Relaxed point defects in XeTe2O2F10 (P21/c)

Each is one defect in a periodic cell, named by the atoms that it adds and removes. Nearby atoms may have rearranged, and its site needn't be the most stable one. Unless it was free, the lattice is the bulk crystal's, which may come from another functional.

S in place of one Te atom (F40O8STe7Xe4, charge +2), loosely relaxed in HSE06:
60
Lattice="0 -9.4648 0 -9.974 0 -0.0449 2.912 0 -9.9135" pbc="T T T"
Xe -7.08 -9.441 -9.883
Xe -2.068 -9.34 -9.896
F 2.006 -3.412 -9.681
F -1.971 -6.078 -9.51
F 0.608 -5.83 -9.153
O -0.445 -8.278 -9.055
F -4.548 -7.624 -9.079
O -7.141 -7.919 -8.4
Te -5.869 -6.568 -8.318
F -0.575 -2.439 -8.298
Te -0.762 -6.63 -8.238
F -4.597 -5.251 -8.153
F -6.089 -2.542 -7.924
F -3.495 -2.647 -7.556
F -7.084 -5.427 -7.522
F -1.042 -5.033 -7.361
F 1.197 -0.806 -7.372
F -4.761 -0.434 -7.434
F -2.158 -7.294 -7.221
F 0.416 -7.038 -6.868
F -1.302 -0.518 -6.698
F -5.389 -7.102 -6.6
O 1.251 -3.297 -6.621
Te -4.941 -2.052 -6.575
Te -0.093 -1.877 -6.638
F -1.311 -2.961 -5.817
O -5.219 -3.669 -5.684
F -6.392 -1.327 -5.672
F -7.99 -8.692 -5.384
F -3.801 -1.406 -5.28
F 0.458 -1.352 -4.962
Xe -3.564 -4.756 -4.931
Xe 1.414 -4.347 -4.949
F -0.657 -8.104 -4.597
F -3.316 -8.018 -4.434
O -1.846 -5.773 -4.178
S -7.775 -8.299 -3.99
F -6.453 -8.887 -3.713
O -7.915 -6.965 -3.726
Te -1.91 -7.447 -3.385
F -8.648 -9.19 -3.219
F -5.348 -6.543 -3.221
F -1.677 -2.41 -3.223
F -7.549 -2.095 -2.998
F -4.984 -1.979 -2.707
F -1.887 -9.126 -2.634
F -6.251 -4.189 -2.578
F -0.459 -7.032 -2.309
F 0.017 -4.032 -2.177
F -3.054 -6.968 -2.022
F -5.836 -6.821 -1.943
F -2.492 -4.186 -1.622
Te -6.373 -2.597 -1.648
Te -1.235 -2.853 -1.488
O 0.045 -1.501 -1.404
F -2.57 -1.737 -0.853
O -6.622 -0.934 -0.85
F -7.734 -3.358 -0.688
F -5.146 -3.218 -0.436
F -9.173 -5.914 -0.076

S in place of one Te atom (F40O8STe7Xe4, charge -2), loosely relaxed in HSE06:
60
Lattice="0 -9.4648 0 -9.974 0 -0.0449 2.912 0 -9.9135" pbc="T T T"
F 2.021 -3.716 -9.773
F -4.509 -7.605 -9.456
F -1.927 -6.149 -9.515
O -0.433 -8.345 -9.169
F 0.592 -5.894 -8.99
O -7.106 -7.746 -8.705
Te -5.726 -6.52 -8.568
F -4.388 -5.276 -8.405
F -6.126 -2.276 -8.333
Te -0.798 -6.799 -8.204
F -0.903 -2.636 -7.997
F -4.499 -0.445 -7.901
F -6.851 -5.364 -7.686
F 1.124 -1.128 -7.614
F -2.25 -7.569 -7.364
F -3.782 -2.717 -7.362
F -1.148 -5.287 -7.23
F -5.17 -7.202 -6.957
F 0.338 -7.339 -6.859
Te -5.256 -1.737 -6.751
O 1.137 -3.578 -6.593
Te 0.026 -2.101 -6.495
F -1.084 -0.632 -6.473
F -6.506 -0.358 -6.519
O -6.072 -2.908 -5.706
F -4.151 -0.974 -5.469
F -1.187 -2.951 -5.406
Xe -3.667 -4.833 -5.056
Xe -8.455 -4.876 -4.995
F 0.864 -1.402 -5.014
F -7.815 -8 -4.75
F -2.935 -8.39 -4.438
F -6.071 -6.672 -4.34
O -1.044 -6.419 -4.177
F -6.153 -8.692 -3.492
F -0.553 -8.983 -3.442
S -7.127 -7.432 -3.446
O -8.087 -6.208 -3.347
Te -1.823 -7.636 -3.156
F -7.444 -2.172 -3.097
F -1.944 -2.148 -3.001
F -5.995 -4.228 -2.641
F -4.849 -1.947 -2.649
F -8.093 -8.298 -2.544
F -3.304 -6.702 -2.488
F -0.208 -3.998 -2.393
F -6.35 -6.978 -2.14
F -2.535 -8.975 -2.03
Te -6.295 -2.654 -1.748
F -0.942 -7.118 -1.576
F -2.656 -4.132 -1.611
Te -1.323 -2.884 -1.44
O 0.058 -1.659 -1.295
F -7.686 -3.486 -0.885
O -6.624 -1.054 -0.858
F -2.517 -1.834 -0.483
F -5.148 -3.257 -0.433
F -9.019 -5.743 -0.275
Xe -9.941 -9.431 -0.074
Xe -4.983 -9.423 -0.08

S in place of one Te atom (F40O8STe7Xe4, charge -4), loosely relaxed in HSE06:
60
Lattice="0 -9.4648 0 -9.974 0 -0.0449 2.912 0 -9.9135" pbc="T T T"
F -6.463 -5.752 -9.793
F -4.509 -7.44 -9.748
F -1.453 -5.888 -9.343
O 0.425 -7.883 -9.183
Te -5.562 -6.636 -8.464
F 0.985 -5.339 -8.477
F -4.368 -5.242 -8.477
O -6.778 -8.019 -8.426
F -6.231 -2.376 -8.229
Te -0.282 -6.67 -8.116
F -0.931 -2.816 -7.866
F -4.645 -0.485 -7.863
F 0.964 -1.087 -7.707
F -1.723 -7.624 -7.408
F -3.79 -2.722 -7.377
F -6.521 -5.715 -7.189
F -4.55 -7.357 -7.106
F -0.925 -5.35 -6.96
Te -5.281 -1.811 -6.71
F 0.715 -7.201 -6.617
Te -0.018 -2.037 -6.471
F -1.284 -0.711 -6.533
O 1.27 -3.355 -6.422
F -6.599 -0.52 -6.383
O -5.962 -3.043 -5.65
F -4.171 -0.992 -5.458
F -1.089 -2.874 -5.223
Xe -3.549 -4.834 -5.079
F 0.776 -1.068 -5.13
Xe -8.401 -4.833 -4.952
F -7.675 -8.131 -4.779
F -2.887 -8.245 -4.488
F -6.049 -6.641 -4.472
O -0.969 -6.312 -4.173
F -0.497 -8.903 -3.578
F -5.948 -8.624 -3.535
S -7.021 -7.454 -3.514
O -8.094 -6.327 -3.448
F -7.747 -2.392 -3.357
Te -1.741 -7.559 -3.187
F -2.481 -2.087 -2.97
F -6.032 -4.173 -2.879
F -0.551 -3.782 -2.659
F -7.902 -8.358 -2.562
F -3.183 -6.604 -2.48
F -5.345 -1.839 -2.533
F -6.258 -6.878 -2.257
F -2.449 -8.921 -2.116
Te -6.764 -2.824 -1.818
F -0.777 -7.115 -1.639
O -0.295 -1.418 -1.575
F -2.794 -4.113 -1.489
Te -1.567 -2.751 -1.519
F -8.006 -4.176 -1.442
O -7.532 -1.589 -0.814
F -5.615 -3.503 -0.513
F -2.677 -1.843 -0.359
F -0.779 -3.543 -0.061
Xe -9.951 -0.011 -0.055
Xe -5.053 -9.404 -0.031

Cr in place of one Te atom (CrF40O8Te7Xe4), loosely relaxed in r2SCAN+rVV10:
60
Lattice="0 -9.4648 0 -9.974 0 -0.0449 2.912 0 -9.9135" pbc="T T T"
F -1.915 -6.104 -9.652
F 2.092 -3.473 -9.744
O -0.397 -8.313 -9.21
F -4.488 -7.644 -9.173
F 0.671 -5.892 -9.232
O -7.105 -7.887 -8.516
Te -5.804 -6.544 -8.461
Te -0.74 -6.686 -8.348
F -4.535 -5.206 -8.346
F -0.322 -2.362 -8.143
F -6.006 -2.362 -7.987
F -7.024 -5.365 -7.722
F -3.441 -2.611 -7.553
F -1.01 -5.079 -7.464
F -2.185 -7.342 -7.38
F -4.579 -0.327 -7.431
F 1.414 -0.683 -7.205
F 0.389 -7.138 -6.951
F -5.287 -7.03 -6.752
Te -4.879 -1.943 -6.578
F -1.082 -0.523 -6.564
O 1.528 -3.185 -6.402
Te 0.198 -1.847 -6.446
O -5.256 -3.584 -5.748
F -1.091 -2.969 -5.723
F -6.277 -1.151 -5.679
F -3.689 -1.416 -5.264
F -7.692 -8.282 -5.04
Xe -8.49 -4.747 -5.007
Xe -3.6 -4.734 -4.984
F -3.373 -8.085 -4.694
F 0.597 -1.251 -4.746
F -0.779 -8.244 -4.273
F -6.087 -6.564 -4.186
O -1.908 -5.854 -4.238
O -8.415 -6.388 -3.616
Cr -7.294 -7.645 -3.466
F -5.987 -8.833 -3.438
Te -2.213 -7.494 -3.385
F -1.829 -2.408 -3.222
F -7.444 -2.342 -3.082
F -8.406 -8.763 -2.737
F -4.868 -2.141 -2.652
F -2.441 -9.11 -2.511
F -6.065 -4.39 -2.478
F -3.659 -6.868 -2.402
F -0.063 -4.076 -2.294
F -1.076 -7.015 -2
F -6.78 -7.183 -1.864
Te -6.322 -2.745 -1.665
F -2.534 -4.219 -1.6
Te -1.258 -2.884 -1.527
O 0.048 -1.547 -1.536
O -6.655 -1.082 -0.871
F -7.738 -3.496 -0.751
F -2.552 -1.778 -0.78
F -9.109 -5.946 -0.253
F -5.152 -3.279 -0.333
Xe -4.991 -9.411 -0.101
Xe 0.014 -9.445 -0.05

Cr in place of one Te atom (CrF40O8Te7Xe4, charge -2), loosely relaxed in r2SCAN+rVV10:
60
Lattice="0 -9.4648 0 -9.974 0 -0.0449 2.912 0 -9.9135" pbc="T T T"
F 2.075 -3.509 -9.785
F -1.975 -6.016 -9.688
O -0.409 -8.16 -9.363
F 0.614 -5.751 -9.25
F -4.494 -7.719 -9.051
O -7.143 -7.863 -8.544
Te -5.811 -6.557 -8.453
Te -0.785 -6.604 -8.4
F -4.491 -5.263 -8.316
F -0.72 -2.017 -8.319
F -5.91 -2.393 -8.093
F -7.017 -5.312 -7.842
F -2.218 -7.334 -7.459
F -1.13 -5.031 -7.497
F -3.424 -2.643 -7.505
F -4.556 -0.353 -7.414
F 1.034 -0.2 -7.416
F 0.33 -7.067 -7.01
O 1.483 -2.815 -7.017
F -5.395 -7.001 -6.705
Te 0.148 -1.692 -6.672
Te -4.904 -1.981 -6.596
F -1.255 -0.454 -6.474
F -1.072 -2.893 -5.871
O -5.283 -3.63 -5.781
F -6.344 -1.186 -5.786
F -3.786 -1.453 -5.219
Xe -8.39 -4.889 -4.977
Xe -3.616 -4.753 -4.999
F 0.625 -1.168 -4.94
F -7.544 -8.467 -4.783
F -3.3 -8.1 -4.706
F -0.717 -8.203 -4.184
O -1.916 -5.839 -4.207
F -6.009 -6.765 -3.967
Te -2.196 -7.483 -3.359
F -1.743 -2.42 -3.277
Cr -7.16 -7.87 -3.186
F -5.782 -9.13 -3.096
O -8.366 -6.866 -3.042
F -7.346 -2.363 -3.027
F -2.421 -9.111 -2.502
F -4.767 -2.235 -2.545
F -8.122 -9.173 -2.422
F -3.666 -6.881 -2.403
F -6.009 -4.452 -2.445
F -0.026 -4.113 -2.288
F -1.132 -6.992 -1.921
F -2.522 -4.217 -1.685
F -6.493 -7.34 -1.611
Te -1.218 -2.904 -1.57
Te -6.264 -2.822 -1.611
O 0.091 -1.573 -1.518
F -2.525 -1.792 -0.858
F -7.715 -3.567 -0.737
O -6.579 -1.234 -0.68
F -8.994 -6 -0.282
F -5.127 -3.435 -0.284
Xe -4.955 -9.399 -0.151
Xe 0.008 -9.459 -0.042

Cr in place of one Te atom (CrF40O8Te7Xe4, charge -3, atomic moments summing to 0.9 μB), loosely relaxed in r2SCAN+rVV10:
60
Lattice="0 -9.4648 0 -9.974 0 -0.0449 2.912 0 -9.9135" pbc="T T T"
F 2.072 -3.639 -9.891
Xe -7.068 -0.054 -9.934
F -1.986 -6.048 -9.701
O -0.438 -8.177 -9.323
F 0.583 -5.744 -9.184
F -4.536 -7.633 -8.941
Te -0.823 -6.616 -8.378
Te -5.814 -6.399 -8.353
F -4.391 -5.177 -8.36
F -0.68 -1.942 -8.306
O -7.197 -7.567 -8.227
F -5.818 -2.381 -8.087
F -6.827 -4.951 -7.794
F -2.26 -7.37 -7.459
F -1.224 -5.041 -7.496
F -3.351 -2.631 -7.446
F -4.469 -0.332 -7.392
F 1.003 -0.103 -7.294
O 1.534 -2.729 -7.021
F 0.237 -7.057 -6.943
F -5.256 -6.716 -6.595
Te -4.849 -1.952 -6.579
Te 0.171 -1.654 -6.642
F -1.285 -0.476 -6.402
F -1.024 -2.921 -5.903
F -6.304 -1.152 -5.8
O -5.234 -3.583 -5.734
F -3.758 -1.416 -5.184
Xe -8.382 -4.902 -5.015
Xe -3.592 -4.753 -4.978
F 0.615 -1.187 -4.886
F -7.521 -8.433 -4.799
F -3.291 -8.153 -4.737
F -0.708 -8.231 -4.18
O -1.924 -5.902 -4.24
F -6.006 -6.744 -3.922
Te -2.21 -7.533 -3.371
F -1.942 -2.674 -3.387
Cr -7.167 -7.877 -3.17
F -5.744 -9.115 -3.091
F -7.276 -2.373 -3.099
O -8.378 -6.877 -3.009
F -4.744 -2.22 -2.556
F -8.105 -9.22 -2.483
F -2.442 -9.168 -2.537
F -5.947 -4.451 -2.459
F -3.69 -6.938 -2.429
F -0.219 -4.444 -2.405
F -1.173 -7.039 -1.921
O 0.077 -1.846 -1.843
F -2.627 -4.342 -1.667
Te -1.252 -3.071 -1.695
F -6.513 -7.37 -1.572
Te -6.246 -2.817 -1.641
F -2.529 -1.923 -0.941
F -7.709 -3.584 -0.817
O -6.597 -1.238 -0.711
F -5.133 -3.421 -0.285
F -8.99 -5.924 -0.219
Xe -4.983 -9.43 -0.1

Cr in place of one Te atom (CrF40O8Te7Xe4, charge -1, atomic moments summing to 1 μB), loosely relaxed in r2SCAN+rVV10:
60
Lattice="0 -9.4648 0 -9.974 0 -0.0449 2.912 0 -9.9135" pbc="T T T"
F 2.111 -3.49 -9.693
F -1.909 -6.181 -9.631
O -0.402 -8.411 -9.219
F -4.475 -7.648 -9.223
F 0.678 -5.957 -9.186
Te -5.776 -6.57 -8.452
O -7.06 -7.925 -8.436
Te -0.734 -6.822 -8.351
F -4.522 -5.218 -8.364
F -0.368 -2.421 -8.137
F -5.953 -2.438 -7.993
F -6.979 -5.416 -7.646
F -3.394 -2.662 -7.488
F -4.53 -0.373 -7.535
F -2.194 -7.468 -7.377
F -1.018 -5.221 -7.437
F 1.339 -0.664 -7.269
F 0.38 -7.242 -6.921
F -5.174 -7.068 -6.771
Te -4.853 -1.936 -6.593
F -1.15 -0.581 -6.589
Te 0.179 -1.858 -6.464
O 1.532 -3.137 -6.394
F -6.268 -1.069 -5.794
O -5.237 -3.528 -5.684
F -1.086 -2.983 -5.688
F -3.697 -1.318 -5.289
F -7.728 -8.23 -5.162
Xe -8.467 -4.705 -4.949
Xe -3.592 -4.658 -4.877
F 0.559 -1.179 -4.79
F -3.378 -7.998 -4.665
F -0.797 -8.185 -4.258
F -5.952 -6.559 -4.303
O -1.905 -5.785 -4.131
Te -7.243 -7.612 -3.486
O -8.543 -6.272 -3.484
F -5.979 -8.955 -3.424
Te -2.213 -7.446 -3.335
F -1.822 -2.413 -3.17
F -7.42 -2.263 -3.127
F -8.451 -8.76 -2.684
F -6.089 -4.333 -2.721
F -4.937 -2.093 -2.693
F -2.441 -9.094 -2.526
F -3.669 -6.869 -2.344
F -0.069 -4.095 -2.262
F -1.083 -7.018 -1.933
F -6.636 -7.118 -1.813
Cr -6.335 -2.778 -1.803
F -2.524 -4.231 -1.537
Te -1.245 -2.904 -1.479
O 0.053 -1.554 -1.49
O -6.676 -1.207 -0.985
F -7.671 -3.527 -0.918
F -2.512 -1.779 -0.719
F -5.219 -3.288 -0.523
F -9.153 -5.966 -0.221
Xe -5.075 -0.164 -0.185
Xe -9.94 -9.458 -0.051

Cr in place of one Te atom (CrF40O8Te7Xe4, charge -4), loosely relaxed in r2SCAN+rVV10:
60
Lattice="0 -9.4648 0 -9.974 0 -0.0449 2.912 0 -9.9135" pbc="T T T"
Xe 2.864 -0.022 -9.888
F -2.134 -5.869 -9.461
O -0.531 -7.991 -9.43
F -4.541 -7.646 -9.23
F 0.458 -5.608 -9.08
O -7.226 -7.752 -8.662
Te -5.826 -6.536 -8.479
F -5.927 -2.385 -8.54
Te -0.896 -6.574 -8.282
F -4.499 -5.276 -8.235
F -1.28 -1.955 -8.176
F -4.42 -0.474 -7.963
F -7.009 -5.333 -7.753
F 0.728 -0.279 -7.708
O 1.102 -2.94 -7.46
F -2.29 -7.442 -7.407
F -3.68 -2.764 -7.375
F -1.228 -5.108 -7.222
F 0.28 -7.159 -6.991
Te -5.219 -1.806 -6.879
F -5.378 -7.179 -6.807
Te -0.025 -1.746 -6.777
F -6.57 -0.493 -6.792
F -1.225 -0.419 -6.22
O -6.022 -3.02 -5.867
F -1.097 -2.864 -5.717
F -4.248 -0.966 -5.522
F 0.92 -1.293 -5.23
Xe -8.419 -4.792 -5.059
Xe -3.601 -4.83 -4.918
F -7.741 -8.572 -4.456
F -2.88 -8.495 -4.375
F -6.075 -6.816 -4.172
O -1.075 -6.437 -4.076
F -0.462 -8.974 -3.289
Cr -7.113 -7.707 -3.076
Te -1.822 -7.695 -3.065
F -7.315 -2.153 -3.115
F -1.864 -2.162 -3.091
F -5.8 -9.038 -2.981
O -8.275 -6.655 -2.938
F -5.969 -4.303 -2.773
F -4.699 -2.074 -2.643
F -0.07 -3.967 -2.538
F -3.357 -6.816 -2.421
F -2.495 -9.084 -1.962
F -7.957 -8.823 -1.94
F -2.525 -4.234 -1.784
Te -6.193 -2.762 -1.79
F -6.201 -6.99 -1.714
Te -1.231 -2.941 -1.541
F -1.014 -7.119 -1.45
O 0.12 -1.678 -1.326
F -7.618 -3.624 -0.979
O -6.516 -1.302 -0.681
F -5.034 -3.504 -0.545
F -2.488 -1.992 -0.547
F -8.965 -5.821 -0.252
Xe -5.008 -9.336 -0.178
F -0.742 -3.858 -0.024

Cr in place of one Te atom (CrF40O8Te7Xe4), loosely relaxed in HSE06:
60
Lattice="0 -9.4648 0 -9.974 0 -0.0449 2.912 0 -9.9135" pbc="T T T"
F -1.919 -6.107 -9.657
F 2.078 -3.467 -9.737
O -0.436 -8.322 -9.216
F -4.488 -7.663 -9.196
F 0.651 -5.907 -9.229
O -7.088 -7.905 -8.545
Te -5.799 -6.572 -8.479
Te -0.755 -6.703 -8.359
F -4.529 -5.241 -8.363
F -0.335 -2.379 -8.114
F -5.986 -2.368 -7.972
F -7.007 -5.398 -7.732
F -1.03 -5.104 -7.475
F -3.431 -2.623 -7.531
F -2.194 -7.358 -7.394
F -4.555 -0.35 -7.418
F 1.394 -0.704 -7.194
F 0.366 -7.149 -6.962
F -5.277 -7.058 -6.78
Te -4.866 -1.956 -6.567
F -1.096 -0.541 -6.547
O 1.505 -3.191 -6.376
Te 0.184 -1.852 -6.43
O -5.212 -3.593 -5.744
F -1.086 -2.981 -5.705
F -6.261 -1.166 -5.68
F -3.689 -1.424 -5.254
F -7.684 -8.267 -5.04
Xe -8.487 -4.719 -5.031
Xe -3.582 -4.728 -4.989
F -3.368 -8.091 -4.712
F 0.585 -1.266 -4.74
F -0.79 -8.23 -4.281
O -1.936 -5.857 -4.264
F -6.078 -6.545 -4.204
O -8.38 -6.384 -3.643
F -5.988 -8.787 -3.459
Cr -7.298 -7.609 -3.484
Te -2.225 -7.484 -3.408
F -1.843 -2.393 -3.194
F -7.429 -2.332 -3.056
F -8.385 -8.729 -2.744
F -4.866 -2.123 -2.626
F -2.455 -9.09 -2.529
F -6.047 -4.368 -2.457
F -3.66 -6.852 -2.431
F -0.08 -4.051 -2.285
F -1.091 -7.01 -2.028
F -6.774 -7.157 -1.894
F -2.536 -4.2 -1.584
Te -6.313 -2.735 -1.647
Te -1.265 -2.869 -1.51
O 0.02 -1.53 -1.498
F -2.558 -1.777 -0.759
O -6.62 -1.082 -0.847
F -7.725 -3.479 -0.738
F -9.097 -5.962 -0.26
F -5.153 -3.27 -0.316
Xe -4.99 -9.423 -0.09
Xe 0.013 -9.433 -0.053

Cr in place of one Te atom (CrF40O8Te7Xe4, charge -1, atomic moments summing to 1 μB), loosely relaxed in HSE06:
60
Lattice="0 -9.4648 0 -9.974 0 -0.0449 2.912 0 -9.9135" pbc="T T T"
F 2.076 -3.447 -9.744
F -1.924 -6.05 -9.647
O -0.448 -8.266 -9.323
F -4.484 -7.664 -9.197
F 0.644 -5.866 -9.217
O -7.081 -7.89 -8.555
Te -5.788 -6.562 -8.489
Te -0.76 -6.702 -8.377
F -4.509 -5.239 -8.376
F -0.38 -2.422 -8.158
F -5.98 -2.36 -7.979
F -6.985 -5.379 -7.746
F -3.45 -2.629 -7.512
F -2.199 -7.404 -7.444
F -1.051 -5.151 -7.428
F -4.547 -0.347 -7.419
F 1.361 -0.721 -7.274
F 0.365 -7.208 -7.011
F -5.262 -7.049 -6.793
Te -4.882 -1.944 -6.557
F -1.072 -0.62 -6.578
Te 0.223 -1.942 -6.471
O 1.489 -3.248 -6.418
O -5.241 -3.57 -5.722
F -1.104 -3.007 -5.717
F -6.275 -1.132 -5.697
F -3.709 -1.409 -5.243
F -7.606 -8.215 -5.027
Xe -3.616 -4.734 -4.993
Xe -8.474 -4.907 -4.914
F 0.6 -1.278 -4.792
F -3.366 -8.078 -4.716
F -0.8 -8.212 -4.295
F -6.03 -6.508 -4.188
O -1.961 -5.839 -4.25
O -8.482 -6.375 -3.517
Cr -7.199 -7.631 -3.445
Te -2.223 -7.475 -3.407
F -5.951 -8.904 -3.299
F -1.858 -2.381 -3.197
F -7.428 -2.337 -3.06
F -8.387 -8.688 -2.683
F -4.862 -2.105 -2.6
F -2.45 -9.089 -2.543
F -3.66 -6.856 -2.425
F -6.018 -4.352 -2.447
F -0.1 -4.045 -2.281
F -1.113 -7.005 -2.01
F -6.679 -7.063 -1.872
F -2.555 -4.173 -1.577
Te -6.322 -2.725 -1.646
Te -1.272 -2.853 -1.517
O 0.018 -1.521 -1.506
F -2.553 -1.748 -0.767
O -6.65 -1.09 -0.821
F -7.734 -3.485 -0.748
F -9.086 -5.951 -0.266
F -5.171 -3.253 -0.303
Xe -4.994 -9.391 -0.182
Xe 0.012 -9.414 -0.07

Cr in place of one Te atom (CrF40O8Te7Xe4, charge -2, atomic moments summing to 1.9 μB), loosely relaxed in HSE06:
60
Lattice="0 -9.4648 0 -9.974 0 -0.0449 2.912 0 -9.9135" pbc="T T T"
F 2.079 -3.537 -9.766
F -1.942 -6.042 -9.595
O -0.454 -8.253 -9.311
F -4.498 -7.658 -9.245
F 0.613 -5.836 -9.139
O -7.098 -7.861 -8.582
Te -5.778 -6.561 -8.486
F -4.487 -5.257 -8.355
Te -0.784 -6.714 -8.33
F -5.971 -2.278 -8.205
F -0.589 -2.475 -8.139
F -6.968 -5.391 -7.716
F -4.425 -0.403 -7.62
F -3.521 -2.712 -7.504
F -2.222 -7.455 -7.434
F -1.09 -5.189 -7.351
F 1.237 -0.803 -7.427
F 0.343 -7.25 -6.976
F -5.253 -7.114 -6.815
Te -4.98 -1.907 -6.667
O 1.389 -3.331 -6.538
Te 0.155 -1.996 -6.507
F -1.105 -0.639 -6.524
F -6.334 -0.807 -6.061
O -5.557 -3.372 -5.777
F -1.127 -3.009 -5.631
F -3.846 -1.311 -5.331
Xe -3.596 -4.802 -4.975
F -7.72 -8.213 -4.915
Xe -8.456 -4.895 -4.919
F 0.702 -1.318 -4.881
F -3.211 -8.2 -4.564
F -6.02 -6.557 -4.229
O -1.54 -6.092 -4.197
F -0.709 -8.635 -3.933
Cr -7.176 -7.592 -3.389
O -8.409 -6.283 -3.441
F -5.974 -8.907 -3.262
Te -2.056 -7.559 -3.271
F -7.408 -2.263 -3.086
F -1.879 -2.299 -3.148
F -4.829 -2.062 -2.585
F -8.34 -8.586 -2.51
F -6.018 -4.307 -2.532
F -3.507 -6.789 -2.393
F -2.523 -9.07 -2.282
F -0.112 -4.023 -2.331
F -6.562 -6.984 -1.86
F -1.03 -7.127 -1.777
Te -6.307 -2.706 -1.684
F -2.563 -4.173 -1.603
Te -1.275 -2.863 -1.508
O 0.038 -1.558 -1.45
F -7.73 -3.485 -0.819
O -6.638 -1.101 -0.809
F -2.537 -1.794 -0.675
F -5.176 -3.293 -0.348
Xe -5.011 -9.388 -0.155
F -9.071 -5.898 -0.245
Xe -9.949 -9.428 -0.09

Cr in place of one Te atom (CrF40O8Te7Xe4, charge -3, atomic moments summing to 1 μB), loosely relaxed in HSE06:
60
Lattice="0 -9.4648 0 -9.974 0 -0.0449 2.912 0 -9.9135" pbc="T T T"
F 2.063 -3.632 -9.885
Xe 2.861 -0.053 -9.878
F -1.992 -6.044 -9.708
O -0.476 -8.175 -9.324
F 0.558 -5.755 -9.185
F -4.555 -7.662 -8.966
Te -0.846 -6.618 -8.386
Te -5.823 -6.429 -8.379
F -4.406 -5.22 -8.393
O -7.193 -7.599 -8.28
F -0.677 -1.932 -8.283
F -5.794 -2.381 -8.064
F -6.822 -4.984 -7.812
F -2.276 -7.364 -7.472
F -1.246 -5.049 -7.51
F -3.339 -2.634 -7.43
F -4.447 -0.349 -7.374
F 0.984 -0.107 -7.272
F 0.211 -7.04 -6.95
O 1.533 -2.725 -6.995
F -5.259 -6.746 -6.63
Te -4.829 -1.959 -6.562
Te 0.172 -1.661 -6.624
F -1.279 -0.498 -6.383
F -1.005 -2.931 -5.893
F -6.279 -1.161 -5.792
O -5.195 -3.583 -5.729
F -3.748 -1.419 -5.172
Xe -8.332 -4.898 -4.995
Xe -3.603 -4.764 -4.978
F 0.611 -1.194 -4.877
F -7.5 -8.425 -4.793
F -3.299 -8.154 -4.751
O -1.963 -5.907 -4.257
F -0.724 -8.217 -4.195
F -6.008 -6.745 -3.932
Te -2.224 -7.53 -3.395
F -1.945 -2.659 -3.36
Cr -7.151 -7.872 -3.184
F -5.741 -9.101 -3.101
F -7.262 -2.365 -3.075
O -8.338 -6.89 -3.031
F -2.463 -9.155 -2.562
F -8.084 -9.193 -2.488
F -3.693 -6.926 -2.457
F -4.744 -2.207 -2.529
F -5.933 -4.434 -2.448
F -0.236 -4.417 -2.4
F -1.184 -7.046 -1.953
O 0.059 -1.81 -1.787
Te -1.252 -3.045 -1.675
F -6.505 -7.37 -1.6
F -2.623 -4.309 -1.648
Te -6.238 -2.812 -1.626
F -2.526 -1.906 -0.925
F -7.695 -3.579 -0.815
O -6.55 -1.236 -0.699
F -5.136 -3.414 -0.274
F -8.995 -5.951 -0.239
Xe -4.979 -9.416 -0.11

Cr in place of one Te atom (CrF40O8Te7Xe4, charge -4), loosely relaxed in HSE06:
60
Lattice="0 -9.4648 0 -9.974 0 -0.0449 2.912 0 -9.9135" pbc="T T T"
Xe 2.872 -0.023 -9.891
F -2.145 -5.868 -9.464
O -0.568 -7.997 -9.432
F -4.542 -7.656 -9.23
F 0.433 -5.621 -9.09
O -7.196 -7.773 -8.691
Te -5.824 -6.55 -8.492
F -5.916 -2.376 -8.514
Te -0.915 -6.582 -8.296
F -4.507 -5.292 -8.251
F -1.284 -1.959 -8.154
F -4.403 -0.491 -7.941
F -7.003 -5.352 -7.77
F 0.711 -0.295 -7.7
O 1.096 -2.939 -7.45
F -2.294 -7.446 -7.416
F -3.681 -2.766 -7.348
F -1.241 -5.127 -7.233
F 0.266 -7.162 -7.014
Te -5.21 -1.808 -6.859
F -5.387 -7.189 -6.827
Te -0.029 -1.757 -6.767
F -6.551 -0.499 -6.785
F -1.224 -0.44 -6.207
O -6.022 -3.01 -5.851
F -1.083 -2.874 -5.703
F -4.243 -0.966 -5.513
F 0.915 -1.301 -5.228
Xe -3.635 -4.879 -4.988
Xe -8.436 -4.821 -5.046
F -7.731 -8.558 -4.453
F -2.874 -8.501 -4.385
F -6.067 -6.808 -4.184
O -1.076 -6.452 -4.091
F -0.474 -8.965 -3.292
Cr -7.095 -7.695 -3.091
Te -1.829 -7.693 -3.085
F -1.87 -2.152 -3.068
F -7.31 -2.135 -3.086
F -5.781 -9.014 -2.994
O -8.241 -6.662 -2.948
F -5.955 -4.271 -2.76
F -4.704 -2.055 -2.626
F -3.353 -6.808 -2.457
F -0.084 -3.954 -2.523
F -2.506 -9.064 -1.976
F -7.938 -8.793 -1.944
F -2.53 -4.217 -1.776
Te -6.187 -2.744 -1.773
F -6.186 -6.983 -1.731
F -1.019 -7.125 -1.475
Te -1.238 -2.932 -1.53
O 0.09 -1.669 -1.297
F -7.601 -3.605 -0.968
O -6.481 -1.285 -0.676
F -5.035 -3.483 -0.535
F -2.485 -1.987 -0.538
F -8.96 -5.835 -0.259
Xe -5.004 -9.342 -0.156
F -0.754 -3.85 -0.022
